Relaxed point defects in CsTa2Hf4N9 (P-1)

Each is one defect in a periodic cell, named by the atoms that it adds and removes. Nearby atoms may have rearranged, and its site needn't be the most stable one. Unless it was free, the lattice is the bulk crystal's, which may come from another functional.

One interstitial He atom (Cs3HeHf12N27Ta6), relaxed in r2SCAN with the lattice free:
49
Lattice="0.0059 -9.6219 -0.0146 -8.3356 -4.812 -0.0097 -16.667 -12.8482 -10.1261" pbc="T T T"
Hf -17.608 -20.857 -8.765
Hf -20.399 -19.245 -8.765
Hf -14.84 -19.244 -8.761
Hf -20.39 -16.047 -8.761
Hf -14.832 -16.046 -8.758
Hf -17.622 -14.433 -8.759
Ta -20.39 -22.468 -8.706
Ta -17.614 -17.656 -8.695
Ta -14.837 -12.844 -8.69
N -18.619 -22.455 -7.879
N -21.273 -20.925 -7.885
N -15.713 -20.924 -7.883
N -18.508 -19.197 -7.88
N -12.948 -19.196 -7.878
N -15.842 -17.642 -7.87
N -18.496 -16.112 -7.876
N -15.732 -14.385 -7.873
N -13.065 -12.832 -7.864
He -16.679 -19.25 -5.134
Cs -11.171 -16.057 -5.12
Cs -16.691 -15.99 -5.124
Cs -13.874 -11.247 -5.115
N -11.983 -14.427 -2.375
N -9.316 -12.872 -2.366
N -12.11 -11.146 -2.362
N -6.551 -11.144 -2.361
N -9.205 -9.615 -2.366
N -12.098 -8.062 -2.359
N -6.539 -8.062 -2.358
N -9.335 -6.335 -2.356
N -6.428 -4.804 -2.359
Ta -10.21 -14.413 -1.551
Hf -7.425 -12.825 -1.482
Hf -10.215 -11.212 -1.479
Hf -4.657 -11.211 -1.477
Ta -7.433 -9.602 -1.539
Hf -10.207 -8.014 -1.475
Hf -4.648 -8.014 -1.472
Hf -7.439 -6.4 -1.474
Ta -4.657 -4.791 -1.533
N -8.355 -14.422 -0.069
N -5.576 -12.839 -0.07
N -8.358 -11.193 -0.057
N -2.799 -11.193 -0.056
N -5.579 -9.611 -0.06
N -8.358 -8.028 -0.064
N -2.799 -8.028 -0.062
N -5.581 -6.382 -0.05
N -2.802 -4.799 -0.051
